Relaxed structures: Fm-3m Al(111) on I-42d AgGaTe2(110)

15 cells of Al(111) on 2 of AgGaTe2(110), with [1-32] along [1-11]; the film is strained by +4.7% and +0.2% in the plane and −1.7% along its normal. The learned potential PET-MAD placed the film on the substrate, for up to three pairs of terminations. DFT then relaxed up to 6 Å on each side of the interface, with the rest of the substrate held and the rest of the film rigid, and the same atoms of each slab alone.

The interface (Ag20Al90Ga20Te40), relaxed in r2SCAN+rVV10:
170
Lattice="7.5084 0 0 3.1295 14.3643 0 0 0 48" pbc="T T F"
Te 6.347 6.201 6.781
Te 4.158 13.383 6.781
Te 3.776 2.854 7.391
Te 9.095 10.036 7.391
Ga 6.065 3.987 7.928
Ga 3.875 11.169 7.928
Ag 3.168 0.155 8.004
Ag 8.486 7.337 8.004
Ag 5.549 6.928 9.336
Ag 3.36 14.11 9.336
Te 7.633 2.63 9.502
Te 5.444 9.812 9.502
Ga 2.579 3.597 9.594
Ga 7.898 10.779 9.594
Te 2.801 6.217 9.702
Te 8.12 13.399 9.702
Te 3.825 2.63 11.726
Te 9.144 9.812 11.726
Ga 3.754 0 11.805
Ag 6.414 3.591 11.805
Ga 1.565 7.182 11.805
Ag 4.224 10.773 11.805
Te 6.578 6.348 11.884
Te 4.389 13.53 11.884
Ga 0 0 14.04
Ag 2.659 3.591 14.04
Te 2.824 6.348 13.96
Ga 5.319 7.182 14.04
Ag 7.979 10.773 14.04
Te 8.143 13.53 13.96
Te 7.579 2.63 14.119
Te 5.389 9.812 14.119
Te 6.484 6.221 16.195
Te 4.295 13.403 16.195
Ag 3.754 0 16.274
Ga 6.414 3.591 16.274
Ag 1.565 7.182 16.274
Ga 4.224 10.773 16.274
Te 3.919 2.757 16.353
Te 9.238 9.939 16.353
Te 7.673 2.757 18.429
Te 5.484 9.939 18.429
Ag 0 0 18.508
Ga 2.659 3.591 18.508
Ag 5.319 7.182 18.508
Ga 7.979 10.773 18.508
Te 2.73 6.221 18.587
Te 8.049 13.403 18.587
Ga 3.754 0 20.743
Te 3.825 2.63 20.663
Ag 6.414 3.591 20.743
Ga 1.565 7.182 20.743
Te 9.144 9.812 20.663
Ag 4.224 10.773 20.743
Te 6.578 6.348 20.822
Te 4.389 13.53 20.822
Te 8.184 13.482 22.839
Ag 2.607 3.594 22.934
Te 2.83 6.341 22.88
Ga 0.014 0.021 22.997
Ga 5.331 7.179 23.006
Te 5.417 9.803 23.011
Ag 8.014 10.729 23.012
Te 7.539 2.651 23.055
Ag 3.758 0.049 25.052
Ag 8.996 7.154 25.132
Ga 4.191 10.758 25.113
Ga 6.325 3.605 25.191
Te 4.33 13.395 25.153
Te 3.851 2.774 25.255
Te 6.39 6.253 25.262
Te 9.249 9.894 25.317
Te 5.591 10.01 27.212
Te 7.594 2.638 27.283
Te 8.204 13.459 27.299
Te 2.614 6.115 27.502
Ga 2.762 3.276 27.637
Ga 8.318 10.768 27.672
Ag 5.443 7.198 27.831
Ag 3.496 13.864 27.845
Al 9.349 9.544 29.841
Al 4.557 10.47 29.818
Al 2.741 1.889 29.914
Al 6.029 5.653 29.921
Al 8.714 6.618 29.867
Al 5.191 13.354 29.912
Al 7.889 14.319 29.862
Al 7.512 0.928 30.046
Al 5.402 2.803 29.961
Al 8.074 3.787 29.95
Al 3.35 4.695 30.001
Al 3.92 7.638 29.996
Al 6.686 8.505 29.973
Al 10.06 12.401 29.976
Al 7.238 11.425 30.089
Al 3.147 0.229 32.184
Al 5.872 1.191 32.226
Al 1.099 2.172 32.206
Al 3.777 3.095 32.197
Al 6.502 4.061 32.215
Al 1.7 5.048 32.188
Al 4.421 6.001 32.186
Al 7.092 6.932 32.189
Al 2.291 7.886 32.18
Al 5.035 8.886 32.176
Al 7.779 9.812 32.198
Al 2.933 10.765 32.194
Al 5.613 11.723 32.222
Al 8.381 12.732 32.172
Al 3.606 13.653 32.206
Al 1.54 0.561 34.466
Al 4.251 1.519 34.466
Al 6.963 2.476 34.466
Al 2.166 3.434 34.466
Al 4.877 4.392 34.466
Al 7.589 5.349 34.466
Al 2.792 6.307 34.466
Al 5.503 7.264 34.466
Al 8.214 8.222 34.466
Al 3.418 9.18 34.466
Al 6.129 10.137 34.466
Al 8.84 11.095 34.466
Al 4.043 12.053 34.466
Al 6.755 13.01 34.466
Al 9.466 13.968 34.466
Al 7.449 0.88 36.724
Al 2.652 1.838 36.724
Al 5.364 2.796 36.724
Al 8.075 3.753 36.724
Al 3.278 4.711 36.724
Al 5.99 5.668 36.724
Al 8.701 6.626 36.724
Al 3.904 7.584 36.724
Al 6.615 8.541 36.724
Al 9.327 9.499 36.724
Al 4.53 10.457 36.724
Al 7.242 11.414 36.724
Al 9.953 12.372 36.724
Al 5.156 13.329 36.724
Al 7.867 14.287 36.724
Al 3.113 0.234 38.975
Al 5.825 1.192 38.975
Al 1.028 2.15 38.975
Al 3.739 3.107 38.975
Al 6.451 4.065 38.975
Al 1.653 5.022 38.975
Al 4.365 5.98 38.975
Al 7.076 6.938 38.975
Al 2.279 7.895 38.975
Al 4.991 8.853 38.975
Al 7.702 9.81 38.975
Al 2.905 10.768 38.975
Al 5.617 11.726 38.975
Al 8.328 12.683 38.975
Al 3.531 13.641 38.975
Al 1.5 0.556 41.26
Al 4.211 1.514 41.26
Al 6.923 2.471 41.26
Al 2.126 3.429 41.26
Al 4.837 4.387 41.26
Al 7.549 5.344 41.26
Al 2.752 6.302 41.26
Al 5.463 7.259 41.26
Al 8.175 8.217 41.26
Al 3.378 9.175 41.26
Al 6.089 10.132 41.26
Al 8.801 11.09 41.26
Al 4.004 12.047 41.26
Al 6.715 13.005 41.26
Al 9.427 13.963 41.26

The strained slab of Fm-3m Al(111) alone (Al90), relaxed in r2SCAN+rVV10:
90
Lattice="7.5084 0 0 3.1295 14.3643 0 0 0 25.6" pbc="T T F"
Al 7.51 0.911 7.151
Al 2.713 1.869 7.151
Al 5.425 2.827 7.151
Al 8.136 3.784 7.151
Al 3.339 4.742 7.151
Al 6.051 5.699 7.151
Al 8.762 6.657 7.151
Al 3.965 7.615 7.151
Al 6.676 8.572 7.151
Al 9.388 9.53 7.151
Al 4.591 10.488 7.151
Al 7.302 11.445 7.151
Al 10.014 12.403 7.151
Al 5.217 13.36 7.151
Al 7.928 14.318 7.151
Al 3.166 0.259 9.407
Al 5.877 1.216 9.407
Al 1.08 2.174 9.407
Al 3.791 3.132 9.407
Al 6.503 4.089 9.407
Al 1.706 5.047 9.407
Al 4.417 6.005 9.407
Al 7.129 6.962 9.407
Al 2.332 7.92 9.407
Al 5.043 8.877 9.407
Al 7.755 9.835 9.407
Al 2.958 10.793 9.407
Al 5.669 11.75 9.407
Al 8.381 12.708 9.407
Al 3.584 13.666 9.407
Al 1.551 0.585 11.671
Al 4.263 1.542 11.671
Al 6.974 2.5 11.671
Al 2.177 3.458 11.671
Al 4.889 4.415 11.671
Al 7.6 5.373 11.671
Al 2.803 6.33 11.671
Al 5.515 7.288 11.671
Al 8.226 8.245 11.671
Al 3.429 9.203 11.671
Al 6.14 10.161 11.671
Al 8.852 11.118 11.671
Al 4.055 12.076 11.671
Al 6.766 13.034 11.671
Al 9.478 13.991 11.671
Al 7.461 0.904 13.928
Al 2.664 1.861 13.928
Al 5.375 2.819 13.928
Al 8.087 3.777 13.928
Al 3.29 4.734 13.928
Al 6.001 5.692 13.928
Al 8.713 6.649 13.928
Al 3.916 7.607 13.928
Al 6.627 8.565 13.928
Al 9.338 9.522 13.928
Al 4.542 10.48 13.928
Al 7.253 11.438 13.928
Al 9.964 12.395 13.928
Al 5.167 13.353 13.928
Al 7.879 14.31 13.928
Al 3.125 0.258 16.18
Al 5.836 1.215 16.18
Al 1.039 2.173 16.18
Al 3.751 3.131 16.18
Al 6.462 4.088 16.18
Al 1.665 5.046 16.18
Al 4.377 6.003 16.18
Al 7.088 6.961 16.18
Al 2.291 7.919 16.18
Al 5.002 8.876 16.18
Al 7.714 9.834 16.18
Al 2.917 10.792 16.18
Al 5.628 11.749 16.18
Al 8.34 12.707 16.18
Al 3.543 13.664 16.18
Al 1.511 0.579 18.465
Al 4.223 1.537 18.465
Al 6.934 2.495 18.465
Al 2.137 3.452 18.465
Al 4.849 4.41 18.465
Al 7.56 5.368 18.465
Al 2.763 6.325 18.465
Al 5.475 7.283 18.465
Al 8.186 8.24 18.465
Al 3.389 9.198 18.465
Al 6.101 10.156 18.465
Al 8.812 11.113 18.465
Al 4.015 12.071 18.465
Al 6.727 13.028 18.465
Al 9.438 13.986 18.465
